Relaxed surfaces of NaO3Ti2 (P-3m1)

Miller indices refer to the conventional cell with roughly a = 3.0 Å, c = 7.9 Å. A slab's termination, or an adsorbate's site, needn't be the most stable one. Unless it was free, the lattice is the bulk crystal's, which may come from another functional.

A (0001) slab (2 Na, 6 O and 4 Ti atoms), relaxed in r2SCAN:
12
Lattice="3.0393 0 0 0 5.316 0 0 0 22.5173" pbc="T T F"
Na 0 5.264 7.52
O 0 1.662 9.006
O 1.52 4.367 9.041
Ti 0 3.315 9.925
Ti 1.52 0.862 10.202
O 1.52 2.779 11.247
O 0 5.139 11.27
Ti 0 1.74 12.316
Ti 1.52 4.603 12.592
O 1.52 0.94 13.511
O 0 3.551 13.476
Na 1.52 2.654 14.997

A (0001) slab with H added as an adsorbate (1 H, 4 Na, 12 O and 8 Ti atoms, net moment 1.7 μB), relaxed in r2SCAN with the first 14 atoms held:
25
Lattice="-6.0785 0 0 -3.0393 -5.316 0 0 0 22.5173" pbc="T T F"
Na -6.079 -0.052 6.27
Na -3.039 -0.052 6.27
O -6.079 -3.654 7.756
O -3.039 -3.654 7.756
O -4.559 -0.949 7.791
O -1.52 -0.949 7.791
Ti -6.079 -2 8.675
Ti -3.039 -2 8.675
Ti -7.598 -4.454 8.952
Ti -4.559 -4.454 8.952
O -4.559 -2.537 9.997
O -1.52 -2.537 9.997
O -6.079 -0.177 10.02
O -3.039 -0.177 10.02
Ti -6.079 -3.566 11.08
Ti -3.039 -3.568 11.078
Ti -4.565 -0.726 11.363
Ti -1.514 -0.726 11.362
O -7.592 -4.377 12.234
O -4.565 -4.377 12.234
O -6.079 -1.775 12.218
O -3.039 -1.765 12.162
Na -4.508 -2.72 13.919
Na -1.57 -2.718 13.919
H -3.039 -2.823 15.3
